Relaxed surfaces of CsGaSe2 (C2/c)

Miller indices refer to the conventional cell with roughly a = 7.6 Å, b = 12.5 Å, c = 6.2 Å, beta = 113.9°. A slab's termination, or an adsorbate's site, needn't be the most stable one. Unless it was free, the lattice is the bulk crystal's, which may come from another functional.

A (010) slab (6 Cs, 6 Ga and 12 Se atoms), relaxed in r2SCAN+rVV10:
24
Lattice="6.1677 0 0 -3.0843 6.9056 0 0 0 32.3765" pbc="T T F"
Cs 1.542 0 8.24
Se 4.639 2.159 8.583
Se 1.528 4.746 8.583
Ga 0 3.453 9.929
Ga 3.084 3.453 9.894
Se 1.558 2.163 11.258
Se -1.559 4.743 11.258
Cs 4.626 0 11.695
Cs 3.084 3.453 14.426
Se -0.03 1.294 14.853
Se 0.029 5.611 14.853
Ga 1.542 0 16.152
Ga 4.626 0 16.224
Se 3.054 1.294 17.523
Se 3.113 5.611 17.523
Cs 0 3.453 17.95
Cs 1.542 0 20.682
Se 4.642 2.163 21.118
Se 1.525 4.743 21.118
Ga 3.084 3.453 22.447
Ga 0 3.453 22.482
Se 1.555 2.159 23.794
Se -1.556 4.746 23.794
Cs 4.626 0 24.136

A (110) slab (6 Cs, 6 Ga and 12 Se atoms), relaxed in r2SCAN+rVV10:
24
Lattice="6.1677 0 0 1.5417 7.1381 0 0 0 32.8181" pbc="T T F"
Cs 6.061 3.062 8.445
Se 1.464 6.449 8.536
Se 3.002 1.692 9.8
Ga 3.039 6.999 10.266
Ga 6.112 7.059 10.306
Se 4.605 5.272 10.912
Se 6.15 0.514 12.043
Cs 1.543 3.887 12.556
Cs 4.609 7.001 14.211
Se 4.598 3.24 14.636
Se 1.511 5.59 15.914
Ga 3.084 3.83 16.425
Ga 6.168 3.766 16.393
Se 1.574 2.005 16.904
Se 4.654 4.356 18.182
Cs 4.643 0.595 18.607
Cs 1.541 3.709 20.262
Se 3.102 7.082 20.775
Se 4.647 2.324 21.906
Ga 3.14 0.536 22.512
Ga 6.214 0.596 22.552
Se 6.25 5.904 23.018
Se 1.62 1.146 24.282
Cs 3.191 4.534 24.373

A (130) slab (6 Cs, 6 Ga and 12 Se atoms), relaxed in r2SCAN+rVV10:
24
Lattice="6.1677 0 0 -1.5426 12.0966 0 0 0 27.1372" pbc="T T F"
Se 6.082 0.326 8.151
Se 1.48 10.248 9.588
Cs -0.087 3.523 9.916
Ga -0.07 12.073 9.916
Ga 3.009 12.084 9.945
Cs 4.557 8.47 10.234
Se 2.999 1.777 10.463
Se 1.515 6.497 11.731
Se 4.573 11.755 11.792
Se 4.653 4.357 13.226
Cs 1.49 10.138 13.25
Ga 3.086 6.167 13.54
Ga -0.003 6.199 13.597
Cs 1.594 2.229 13.887
Se 4.598 8.01 13.912
Se 4.678 0.611 15.345
Se 1.568 5.869 15.406
Se 0.084 10.589 16.674
Cs 4.694 3.897 16.903
Ga 0.074 0.282 17.193
Ga 3.153 0.294 17.221
Cs 3.171 8.844 17.221
Se 1.603 2.119 17.55
Se 3.17 12.04 18.987
